Relaxed structures from a DFT study of an adlayer of acac on Si-terminated CoSi2(111)

They can include metastable forms and reference structures, such as a clean host or a free molecule. Learned potentials proposed many of the starting structures, and made any amorphous part.

A slab (C20Co36H28O8Si72), relaxed in rev-vdW-DF2 with the first 54 atoms held:
164
Lattice="11.3475 0 0 -5.6737 9.8272 0 0 0 30" pbc="T T F"
Si 0 2.184 6
Si 3.783 2.184 6
Si 7.565 2.184 6
Si -1.891 5.46 6
Si 1.891 5.46 6
Si 5.674 5.46 6
Si -3.782 8.735 6
Si 0 8.735 6
Si 3.783 8.735 6
Co 1.891 1.092 6.772
Co 5.674 1.092 6.772
Co 9.456 1.092 6.772
Co 0 4.368 6.772
Co 3.783 4.368 6.772
Co 7.565 4.368 6.772
Co -1.891 7.643 6.772
Co 1.891 7.643 6.772
Co 5.674 7.643 6.772
Si 0 0 7.544
Si 3.783 0 7.544
Si 7.565 0 7.544
Si -1.891 3.276 7.544
Si 1.891 3.276 7.544
Si 5.674 3.276 7.544
Si -3.783 6.552 7.544
Si 0 6.552 7.544
Si 3.783 6.552 7.544
Si 1.891 1.092 9.088
Si 5.674 1.092 9.088
Si 9.456 1.092 9.088
Si 0 4.368 9.088
Si 3.783 4.368 9.088
Si 7.565 4.368 9.088
Si -1.891 7.643 9.088
Si 1.891 7.643 9.088
Si 5.674 7.643 9.088
Co 0 0 9.861
Co 3.783 0 9.861
Co 7.565 0 9.861
Co -1.891 3.276 9.861
Co 1.891 3.276 9.861
Co 5.674 3.276 9.861
Co -3.783 6.552 9.861
Co 0 6.552 9.861
Co 3.783 6.552 9.861
Si 0 2.184 10.633
Si 3.783 2.184 10.633
Si 7.565 2.184 10.633
Si -1.891 5.46 10.633
Si 1.891 5.46 10.633
Si 5.674 5.46 10.633
Si -3.782 8.735 10.633
Si 0 8.735 10.633
Si 3.783 8.735 10.633
Si -1.88 3.322 12.134
Si 1.912 3.298 12.13
Si 5.693 3.296 12.133
Si -3.774 6.599 12.169
Si 0.023 6.604 12.169
Si 3.809 6.6 12.178
Si -1.878 9.809 12.153
Si 1.914 9.804 12.151
Si 5.672 9.811 12.152
Co 1.921 5.492 12.926
Co 5.692 5.482 12.928
Co 0.009 2.246 12.978
Co 3.801 2.228 12.966
Co 7.585 2.236 12.954
Co -1.885 5.525 12.983
Co 3.791 8.745 13.114
Co -3.799 8.762 13.087
Co 0.028 8.763 13.09
Si 1.901 1.133 13.472
Si 5.695 1.131 13.482
Si 9.461 1.132 13.476
Si 0.013 4.42 13.514
Si 3.809 4.392 13.552
Si 7.573 4.396 13.575
Si -1.885 7.665 13.634
Si 1.895 7.597 13.704
Si 5.677 7.581 13.714
Si 0.003 1.505 15.205
Si 3.804 1.53 15.223
Si 7.559 1.579 15.226
Si 1.934 4.867 15.211
Si 5.715 4.906 15.246
Si -1.871 4.838 15.259
Si -3.776 8.029 15.382
Si 0.014 8.054 15.402
Si 3.778 8.056 15.406
Co 1.913 0.381 15.56
Co 5.686 0.403 15.58
Co 9.429 0.43 15.567
Co 0.034 3.675 15.634
Co 3.829 3.707 15.736
Co 7.594 3.736 15.767
Co -1.885 7.005 15.817
Co 1.884 6.975 15.987
Co 5.693 7.006 16.019
Si 1.904 2.598 16.431
Si 5.709 2.61 16.535
Si 5.682 9.242 16.533
Si 9.51 2.583 16.604
Si 0 5.78 16.587
Si 1.901 9.263 16.629
Si 3.801 5.854 16.663
Si -1.887 9.273 16.693
Si 7.634 5.855 16.785
O 10.98 0.116 18.063
O 5.998 1.89 18.084
O 1.947 2.016 18.055
O -0.735 5.57 18.174
O 2.089 9.492 18.325
O 9.531 2.521 18.363
O -1.807 9.57 18.455
O 7.627 5.795 18.585
H 2.554 4.514 18.928
C 2.416 2.425 19.209
H 0.732 7.778 19.196
C 0.027 0.261 19.29
C 6.242 2.094 19.349
C -0.692 6.226 19.302
H -3.95 8.798 19.255
H 6.315 4.193 19.403
H 1.453 6.2 19.413
H 0.977 3.955 19.517
C 7.689 0.043 19.58
C 3.806 0.347 19.626
C 9.979 2.318 19.574
C 2.063 3.802 19.627
H 4.709 3.534 19.672
C -3.188 6.099 19.744
C 0.604 6.818 19.724
H 5.898 8.079 19.833
C 5.771 3.381 19.915
C -4.839 8.995 19.876
C -0.456 1.347 20.008
C 3.192 1.566 19.963
H 3.109 8.081 20.048
C 7.003 1.162 20.06
C -1.852 6.376 20.054
H 8.48 3.655 20.284
H -0.38 8.887 20.499
C 2.779 9.002 20.548
C 9.425 3.229 20.63
H 6.162 6.123 20.588
H 2.379 4.032 20.654
H -1.231 4.062 20.832
H 0.638 6.995 20.807
C -1.279 9.432 20.789
C 7.206 6.094 20.918
H -4.54 9.202 20.911
H 3.67 9.529 20.921
H 3.4 1.901 20.981
H 5.922 3.449 21
H 7.099 1.339 21.134
H -0.177 1.399 21.062
H -1.696 6.71 21.08
H -2.015 8.708 21.172
H 2.159 8.743 21.421
H 7.35 5.185 21.524
H 4.644 0.295 21.605
H 9.264 2.684 21.572
H -3.942 6.949 21.579

A slab (C20Co36H28O8Si72), relaxed in rev-vdW-DF2 with the first 54 atoms held:
164
Lattice="11.3475 0 0 -5.6737 9.8272 0 0 0 30" pbc="T T F"
Si 0 2.184 6
Si 3.783 2.184 6
Si 7.565 2.184 6
Si -1.891 5.46 6
Si 1.891 5.46 6
Si 5.674 5.46 6
Si -3.782 8.735 6
Si 0 8.735 6
Si 3.783 8.735 6
Co 1.891 1.092 6.772
Co 5.674 1.092 6.772
Co 9.456 1.092 6.772
Co 0 4.368 6.772
Co 3.783 4.368 6.772
Co 7.565 4.368 6.772
Co -1.891 7.643 6.772
Co 1.891 7.643 6.772
Co 5.674 7.643 6.772
Si 0 0 7.544
Si 3.783 0 7.544
Si 7.565 0 7.544
Si -1.891 3.276 7.544
Si 1.891 3.276 7.544
Si 5.674 3.276 7.544
Si -3.783 6.552 7.544
Si 0 6.552 7.544
Si 3.783 6.552 7.544
Si 1.891 1.092 9.088
Si 5.674 1.092 9.088
Si 9.456 1.092 9.088
Si 0 4.368 9.088
Si 3.783 4.368 9.088
Si 7.565 4.368 9.088
Si -1.891 7.643 9.088
Si 1.891 7.643 9.088
Si 5.674 7.643 9.088
Co 0 0 9.861
Co 3.783 0 9.861
Co 7.565 0 9.861
Co -1.891 3.276 9.861
Co 1.891 3.276 9.861
Co 5.674 3.276 9.861
Co -3.783 6.552 9.861
Co 0 6.552 9.861
Co 3.783 6.552 9.861
Si 0 2.184 10.633
Si 3.783 2.184 10.633
Si 7.565 2.184 10.633
Si -1.891 5.46 10.633
Si 1.891 5.46 10.633
Si 5.674 5.46 10.633
Si -3.782 8.735 10.633
Si 0 8.735 10.633
Si 3.783 8.735 10.633
Si 3.786 0.002 12.146
Si -1.881 3.316 12.141
Si 1.905 3.31 12.138
Si 5.695 3.282 12.129
Si -5.666 9.825 12.144
Si -3.764 6.588 12.165
Si 0.01 6.585 12.159
Si 3.807 6.581 12.164
Si 1.91 9.822 12.152
Co 5.705 5.468 12.913
Co 0.006 2.244 12.981
Co 3.798 2.231 12.987
Co 7.586 2.223 12.967
Co -1.884 5.511 13.001
Co 1.905 5.505 12.988
Co 0.007 8.772 13.047
Co -3.793 8.768 13.064
Co 3.808 8.753 13.058
Si 1.894 1.139 13.483
Si 5.689 1.132 13.516
Si 9.467 1.125 13.503
Si 3.807 4.4 13.533
Si 0.005 4.403 13.564
Si 7.581 4.376 13.575
Si -1.89 7.661 13.612
Si 1.896 7.65 13.602
Si 5.685 7.586 13.658
Si -0.024 1.529 15.238
Si 3.795 1.521 15.231
Si 7.558 1.556 15.236
Si 5.717 4.852 15.207
Si -1.855 4.826 15.294
Si 1.905 4.771 15.26
Si 0.009 8.033 15.31
Si 3.797 8.037 15.294
Si -3.789 8.067 15.327
Co 1.871 0.424 15.575
Co 5.688 0.392 15.642
Co 9.429 0.392 15.618
Co 0.017 3.675 15.721
Co 3.836 3.684 15.687
Co 7.602 3.707 15.785
Co 1.89 6.932 15.801
Co -1.893 6.997 15.816
Co 5.681 6.989 15.946
Si 3.796 5.847 16.509
Si -1.886 9.23 16.539
Si 1.896 9.187 16.495
Si 5.681 9.233 16.538
Si 9.501 2.544 16.624
Si 1.931 2.563 16.564
Si 5.697 2.583 16.617
Si 7.581 5.872 16.597
Si -0.002 5.839 16.685
O 3.469 0.195 18.085
O 5.588 9.632 18.225
O 5.797 2.261 18.312
O 2.052 2.715 18.297
O 9.676 2.32 18.36
O -0.347 5.813 18.384
H 4.319 4.502 18.683
H 4.736 7.173 18.811
H 2.252 5.945 19.045
H -3.054 7.645 18.955
H 1.653 7.612 19.044
H 6.011 4.826 19.104
C 4.729 9.258 19.153
C -2.809 9.74 19.197
C 9.241 1.664 19.399
C 5.38 2.816 19.443
C 5.107 4.281 19.428
C 1.81 2.18 19.468
C 0.178 6.155 19.547
C 1.587 6.647 19.574
C 9.457 0.299 19.675
C 4.887 7.87 19.662
C -2.691 8.365 19.71
C 2.142 0.897 19.883
H 0.215 3.503 19.943
O -2.735 5.481 19.938
H -1.626 8.125 19.858
H 7.993 3.304 19.99
H 5.922 7.695 19.995
O 0.434 9.767 19.955
C 8.564 2.484 20.44
C 1.131 3.113 20.414
H 4.797 4.648 20.415
H 4.186 7.635 20.471
H 3.201 9.739 20.512
C 5.24 2.075 20.592
H 1.782 3.982 20.6
H 1.93 6.791 20.607
H -3.239 8.216 20.649
C -0.546 6.039 20.714
C 5.552 0.675 20.784
H 1.778 0.614 20.872
C -1.936 5.665 20.866
H 7.935 1.869 21.092
H 9.346 2.957 21.062
H 0.89 2.636 21.372
H 4.864 2.616 21.463
H -0.004 6.278 21.632
H -0.398 8.845 22.139
C 5.191 0.111 22.159
H 7.91 5.135 22.324
C -2.428 5.564 22.308
H 4.175 0.406 22.464
H -2.461 6.571 22.759
H 5.885 0.509 22.919
H -1.751 4.959 22.931

A slab (C20Co36H28O8Si72), relaxed in rev-vdW-DF2 with the first 54 atoms held:
164
Lattice="11.3475 0 0 -5.6737 9.8272 0 0 0 30" pbc="T T F"
Si 0 2.184 6
Si 3.783 2.184 6
Si 7.565 2.184 6
Si -1.891 5.46 6
Si 1.891 5.46 6
Si 5.674 5.46 6
Si -3.782 8.735 6
Si 0 8.735 6
Si 3.783 8.735 6
Co 1.891 1.092 6.772
Co 5.674 1.092 6.772
Co 9.456 1.092 6.772
Co 0 4.368 6.772
Co 3.783 4.368 6.772
Co 7.565 4.368 6.772
Co -1.891 7.643 6.772
Co 1.891 7.643 6.772
Co 5.674 7.643 6.772
Si 0 0 7.544
Si 3.783 0 7.544
Si 7.565 0 7.544
Si -1.891 3.276 7.544
Si 1.891 3.276 7.544
Si 5.674 3.276 7.544
Si -3.783 6.552 7.544
Si 0 6.552 7.544
Si 3.783 6.552 7.544
Si 1.891 1.092 9.088
Si 5.674 1.092 9.088
Si 9.456 1.092 9.088
Si 0 4.368 9.088
Si 3.783 4.368 9.088
Si 7.565 4.368 9.088
Si -1.891 7.643 9.088
Si 1.891 7.643 9.088
Si 5.674 7.643 9.088
Co 0 0 9.861
Co 3.783 0 9.861
Co 7.565 0 9.861
Co -1.891 3.276 9.861
Co 1.891 3.276 9.861
Co 5.674 3.276 9.861
Co -3.783 6.552 9.861
Co 0 6.552 9.861
Co 3.783 6.552 9.861
Si 0 2.184 10.633
Si 3.783 2.184 10.633
Si 7.565 2.184 10.633
Si -1.891 5.46 10.633
Si 1.891 5.46 10.633
Si 5.674 5.46 10.633
Si -3.782 8.735 10.633
Si 0 8.735 10.633
Si 3.783 8.735 10.633
Si 1.897 3.247 12.182
Si -1.875 3.278 12.19
Si 5.715 3.256 12.178
Si -3.755 6.536 12.193
Si 0.022 6.536 12.186
Si 3.808 6.535 12.183
Si -5.658 9.818 12.181
Si -1.861 9.82 12.183
Si 1.919 9.825 12.188
Co 3.803 2.177 12.918
Co 1.917 5.425 12.916
Co 5.704 5.429 12.944
Co -3.749 8.728 12.94
Co 0.02 8.726 12.931
Co -0.011 2.172 12.965
Co 7.597 2.183 12.973
Co -1.876 5.465 12.969
Co 3.797 8.726 12.966
Si 5.692 7.63 13.625
Si 1.89 1.083 13.675
Si 5.695 1.083 13.695
Si 0.013 4.36 13.715
Si 3.817 4.355 13.713
Si 1.899 7.621 13.682
Si -1.867 7.651 13.733
Si 9.463 1.064 13.75
Si 7.594 4.362 13.765
Si 3.758 2.187 15.179
Si 1.964 5.38 15.189
Si -3.725 8.733 15.244
Si 0.023 8.764 15.244
Si 0.008 2.202 15.276
Si 7.57 2.188 15.288
Si 5.677 5.401 15.261
Si -1.86 5.503 15.266
Si 3.725 8.676 15.311
Co 5.689 7.63 15.859
Co 9.467 1.013 16.047
Co 1.865 1.085 15.977
Co 5.69 1.145 16
Co 0.033 4.439 16.05
Co 1.796 7.543 15.979
Co 3.851 4.32 16.073
Co 7.618 4.374 16.092
Co -1.838 7.671 16.071
Si -3.815 6.609 16.541
Si 3.783 0.099 16.564
Si -1.809 3.321 16.588
Si 1.914 3.266 16.667
Si 3.737 6.545 16.687
Si 5.703 9.737 16.736
Si 1.837 9.742 16.755
Si 5.226 2.952 17.264
Si 0.534 6.251 17.32
O 9.178 2.224 17.929
O 6.631 3.838 18.002
O -0.891 7.175 17.974
O 4.126 7.359 18.23
O 1.792 9.748 18.492
O -5.641 9.782 18.506
O 4.616 2.366 18.861
H -2.603 5.042 18.852
H -3.289 7.863 18.885
O 1.145 5.793 18.96
H 4.721 4.943 19.142
H -2.224 9.244 19.05
C 9.531 2.103 19.204
C -1.254 7.354 19.239
H 0.244 2.66 19.25
C 7.007 3.873 19.279
H -0.866 4.015 19.338
C 4.642 7.031 19.377
C -2.415 8.231 19.459
C 7.977 4.933 19.635
C 8.002 0.147 19.672
C -0.721 2.982 19.687
H 7.448 5.903 19.684
C 5.875 9.214 19.669
H 3.268 5.503 19.9
C 4.352 5.669 19.886
C 8.943 1.124 19.997
C 5.253 2.334 20.009
C 0.54 5.928 20.12
C 5.444 7.943 20.07
H 1.718 0.817 20.158
C 6.412 3.064 20.241
C -0.606 6.701 20.283
H 2.149 8.005 20.463
H -2.661 8.292 20.526
H 8.446 4.739 20.609
C 0.924 0.249 20.667
C 1.849 9.033 20.731
H 4.571 0.464 20.792
H -0.651 2.972 20.783
H 0.749 9.03 20.777
H 4.799 5.466 20.867
H 9.26 1.121 21.042
H 1.594 4.263 20.972
H 0.23 0.98 21.108
C 4.598 1.527 21.081
H 5.756 7.639 21.072
H 3.551 1.85 21.21
H 6.834 3.071 21.246
C 1.175 5.231 21.286
H -1.011 6.825 21.288
H -4.326 9.482 21.488
H 2.003 5.83 21.702
H 2.258 9.279 21.72
H 5.13 1.62 22.036
H 0.442 5.07 22.089

A slab (C20Co36H28O8Si72), relaxed in rev-vdW-DF2 with the first 54 atoms held:
164
Lattice="11.3475 0 0 -5.6737 9.8272 0 0 0 30" pbc="T T F"
Si 0 2.184 6
Si 3.783 2.184 6
Si 7.565 2.184 6
Si -1.891 5.46 6
Si 1.891 5.46 6
Si 5.674 5.46 6
Si -3.782 8.735 6
Si 0 8.735 6
Si 3.783 8.735 6
Co 1.891 1.092 6.772
Co 5.674 1.092 6.772
Co 9.456 1.092 6.772
Co 0 4.368 6.772
Co 3.783 4.368 6.772
Co 7.565 4.368 6.772
Co -1.891 7.643 6.772
Co 1.891 7.643 6.772
Co 5.674 7.643 6.772
Si 0 0 7.544
Si 3.783 0 7.544
Si 7.565 0 7.544
Si -1.891 3.276 7.544
Si 1.891 3.276 7.544
Si 5.674 3.276 7.544
Si -3.783 6.552 7.544
Si 0 6.552 7.544
Si 3.783 6.552 7.544
Si 1.891 1.092 9.088
Si 5.674 1.092 9.088
Si 9.456 1.092 9.088
Si 0 4.368 9.088
Si 3.783 4.368 9.088
Si 7.565 4.368 9.088
Si -1.891 7.643 9.088
Si 1.891 7.643 9.088
Si 5.674 7.643 9.088
Co 0 0 9.861
Co 3.783 0 9.861
Co 7.565 0 9.861
Co -1.891 3.276 9.861
Co 1.891 3.276 9.861
Co 5.674 3.276 9.861
Co -3.783 6.552 9.861
Co 0 6.552 9.861
Co 3.783 6.552 9.861
Si 0 2.184 10.633
Si 3.783 2.184 10.633
Si 7.565 2.184 10.633
Si -1.891 5.46 10.633
Si 1.891 5.46 10.633
Si 5.674 5.46 10.633
Si -3.782 8.735 10.633
Si 0 8.735 10.633
Si 3.783 8.735 10.633
Si 1.925 3.311 12.147
Si -1.871 3.316 12.152
Si 5.708 3.308 12.155
Si -3.753 6.59 12.207
Si 0.026 6.583 12.202
Si 3.82 6.581 12.196
Si -1.871 9.771 12.178
Si 1.89 9.775 12.18
Si 5.699 9.777 12.179
Co 0.027 2.214 12.884
Co 3.818 2.204 12.886
Co 7.588 2.204 12.896
Co -1.868 5.485 12.949
Co 1.934 5.477 12.918
Co 5.704 5.478 12.938
Co 3.788 8.746 13.076
Co -3.752 8.744 13.161
Co -0.012 8.726 13.158
Si 5.697 1.137 13.511
Si 9.478 1.145 13.478
Si 1.916 1.153 13.475
Si 0.021 4.375 13.617
Si 3.816 4.352 13.648
Si 7.588 4.362 13.671
Si 1.893 7.586 13.766
Si 5.683 7.593 13.774
Si -1.894 7.567 13.862
Si 0.003 1.919 15.196
Si 3.8 1.936 15.218
Si 7.532 1.991 15.233
Si 1.967 5.208 15.21
Si -1.867 5.239 15.269
Si 5.697 5.252 15.268
Si 3.758 8.41 15.405
Si -3.751 8.35 15.495
Si -0.018 8.374 15.489
Co 1.913 0.74 15.635
Co 9.412 0.822 15.648
Co 5.664 0.758 15.691
Co 0.033 4.073 15.872
Co 3.83 4.073 15.94
Co 7.602 4.131 15.953
Co 1.887 7.332 16.086
Co 5.655 7.376 16.089
Co -1.921 7.351 16.243
Si 1.903 2.939 16.53
Si 5.661 9.622 16.523
Si 5.712 2.976 16.649
Si 9.501 2.962 16.699
Si 0.093 6.131 16.673
Si 3.793 6.22 16.745
Si 1.897 9.628 16.656
Si -1.904 9.69 16.782
Si 7.48 6.207 16.904
O 10.981 0.543 18.044
O -1.055 6.462 17.998
O 6.087 2.167 18.15
O 1.976 2.302 18.142
O 2.155 9.76 18.357
O 9.497 2.884 18.479
O 3.867 0.094 18.555
O 7.401 6.251 18.675
H 2.566 4.829 19.012
H -3.977 9.156 19.225
C -0.017 0.587 19.289
C 2.412 2.739 19.299
C -0.936 6.758 19.284
H 0.7 8.094 19.333
C 6.285 2.327 19.429
H 1.175 6.417 19.358
H 0.962 4.269 19.529
H 6.393 4.417 19.542
C 7.712 0.263 19.623
C 3.799 0.681 19.736
C -1.386 2.643 19.675
C 2.042 4.12 19.69
H 5.862 8.36 19.654
H 4.768 3.792 19.754
C -3.392 6.484 19.844
C 0.425 7.114 19.754
C -4.899 9.281 19.815
C 5.82 3.606 20.019
C 7.025 1.368 20.129
C -0.496 1.636 20.068
C 3.18 1.895 20.077
C -2.045 6.737 20.112
H 3.015 8.23 20.075
H 8.479 3.952 20.48
H -0.398 9.21 20.624
C 2.783 9.184 20.571
C -1.88 3.568 20.749
H 2.31 4.353 20.731
H 5.978 6.418 20.719
H -1.207 4.435 20.845
H 0.488 7.152 20.85
H -4.655 9.401 20.878
H 3.734 9.645 20.881
C -1.309 9.744 20.898
C 7.028 6.419 21.035
H -0.219 1.629 21.123
H 3.372 2.232 21.097
H 5.944 3.64 21.11
H 7.096 1.507 21.21
H -1.826 6.914 21.167
H -2.05 9.008 21.248
H 2.195 8.994 21.481
H 7.209 5.508 21.629
H 4.588 0.595 21.732
H 9.42 3.059 21.722
H -4.147 7.273 21.708

A slab (C25Co36H35O10Si72), relaxed in rev-vdW-DF2 with the first 54 atoms held:
178
Lattice="11.3475 0 0 -5.6737 9.8272 0 0 0 30" pbc="T T F"
Si 0 2.184 6
Si 3.783 2.184 6
Si 7.565 2.184 6
Si -1.891 5.46 6
Si 1.891 5.46 6
Si 5.674 5.46 6
Si -3.782 8.735 6
Si 0 8.735 6
Si 3.783 8.735 6
Co 1.891 1.092 6.772
Co 5.674 1.092 6.772
Co 9.456 1.092 6.772
Co 0 4.368 6.772
Co 3.783 4.368 6.772
Co 7.565 4.368 6.772
Co -1.891 7.643 6.772
Co 1.891 7.643 6.772
Co 5.674 7.643 6.772
Si 0 0 7.544
Si 3.783 0 7.544
Si 7.565 0 7.544
Si -1.891 3.276 7.544
Si 1.891 3.276 7.544
Si 5.674 3.276 7.544
Si -3.783 6.552 7.544
Si 0 6.552 7.544
Si 3.783 6.552 7.544
Si 1.891 1.092 9.088
Si 5.674 1.092 9.088
Si 9.456 1.092 9.088
Si 0 4.368 9.088
Si 3.783 4.368 9.088
Si 7.565 4.368 9.088
Si -1.891 7.643 9.088
Si 1.891 7.643 9.088
Si 5.674 7.643 9.088
Co 0 0 9.861
Co 3.783 0 9.861
Co 7.565 0 9.861
Co -1.891 3.276 9.861
Co 1.891 3.276 9.861
Co 5.674 3.276 9.861
Co -3.783 6.552 9.861
Co 0 6.552 9.861
Co 3.783 6.552 9.861
Si 0 2.184 10.633
Si 3.783 2.184 10.633
Si 7.565 2.184 10.633
Si -1.891 5.46 10.633
Si 1.891 5.46 10.633
Si 5.674 5.46 10.633
Si -3.782 8.735 10.633
Si 0 8.735 10.633
Si 3.783 8.735 10.633
Si -1.882 3.306 12.132
Si 1.902 3.301 12.126
Si 5.704 3.305 12.131
Si -1.873 9.815 12.128
Si 1.916 9.814 12.139
Si 5.667 9.813 12.135
Si -3.768 6.576 12.151
Si 0.015 6.582 12.153
Si 3.8 6.583 12.162
Co -0.001 2.217 12.997
Co 3.807 2.226 12.97
Co 7.589 2.223 12.994
Co -1.884 5.5 13.018
Co 1.9 5.491 13.001
Co 5.698 5.492 13.013
Co -3.787 8.75 13.029
Co 0.024 8.752 13.047
Co 3.787 8.743 13.088
Si 1.904 1.111 13.434
Si 5.697 1.109 13.466
Si 9.456 1.101 13.516
Si 0.004 4.383 13.524
Si 3.802 4.392 13.512
Si 7.578 4.38 13.573
Si 1.897 7.631 13.644
Si 5.676 7.63 13.635
Si -1.884 7.662 13.582
Si -0.007 1.352 15.184
Si 3.81 1.357 15.158
Si 7.569 1.403 15.228
Si 1.929 4.688 15.24
Si -1.866 4.675 15.255
Si 5.716 4.707 15.294
Si -3.779 7.896 15.319
Si 0.008 7.913 15.339
Si 3.774 7.907 15.37
Co 1.914 0.237 15.467
Co 5.692 0.245 15.527
Co 9.436 0.265 15.618
Co 0.031 3.517 15.619
Co 3.826 3.535 15.584
Co 7.604 3.565 15.714
Co -1.89 6.848 15.703
Co 1.887 6.822 15.843
Co 5.683 6.837 15.839
Si 1.923 2.432 16.337
Si 5.678 2.44 16.438
Si -0.007 5.664 16.543
Si 5.731 9.112 16.531
Si 9.509 2.414 16.614
Si -1.89 9.1 16.638
Si 3.77 5.595 16.697
Si 7.652 5.717 16.727
Si 1.856 9.118 16.688
O 2.379 1.827 17.863
O 5.85 1.794 18.02
O -0.731 5.438 18.122
O -5.561 9.772 18.117
H 3.538 7.777 18.163
O 9.514 2.302 18.343
H 5.227 7.352 18.42
O -1.844 9.305 18.4
O 3.626 5.248 18.493
O 7.609 5.713 18.54
O 1.839 9.315 18.48
H 0.541 3.238 18.921
C 4.253 7.458 18.935
C 2.27 2.04 19.137
H 6.051 4.21 19.139
H 1.048 7.201 19.107
C 6.106 2.114 19.252
H 2.047 4.077 19.31
C -0.684 6.007 19.288
C 0.143 0.093 19.411
C 3.87 6.136 19.448
C 1.443 3.19 19.549
C 3.772 0.092 19.574
C 9.855 2.047 19.584
H 4.528 3.456 19.628
H -3.998 8.435 19.614
C 7.415 0.014 19.678
C -3.185 5.928 19.708
H 4.296 8.222 19.701
C 5.616 3.403 19.752
H 1.339 5.618 19.81
C 0.629 6.45 19.802
C 3.055 1.225 19.95
C 6.813 1.219 20.036
C -1.845 6.149 20.033
C 10.721 1.061 20.055
H 8.368 3.435 20.225
C -4.73 8.961 20.239
H -0.36 8.641 20.336
C 9.288 2.986 20.607
H 1.201 3.195 20.616
H 6.189 5.984 20.615
H 2.387 8.002 20.637
H 5.962 8.211 20.702
C -1.226 9.195 20.699
H 5.854 3.545 20.811
H -1.345 3.799 20.814
C 3.83 5.977 20.831
H 0.557 6.859 20.815
C 2.312 9.068 20.842
C 7.24 5.906 20.899
H 3.096 1.49 21.006
H -0.48 1.091 21.139
H 6.887 1.477 21.093
H -1.685 6.418 21.077
H -1.93 8.472 21.14
H 3.321 9.442 21.084
H -4.211 9.485 21.051
H 4.082 6.918 21.326
H 4.756 0.067 21.487
H 7.374 4.967 21.462
H 9.084 2.467 21.555
O 3.279 3.756 21.592
H -3.85 6.722 21.591
H 1.684 9.217 21.733
C 3.565 4.942 21.804
C 3.691 5.421 23.251
H 3.058 6.302 23.439
H 4.731 5.721 23.465
H 3.405 4.609 23.93
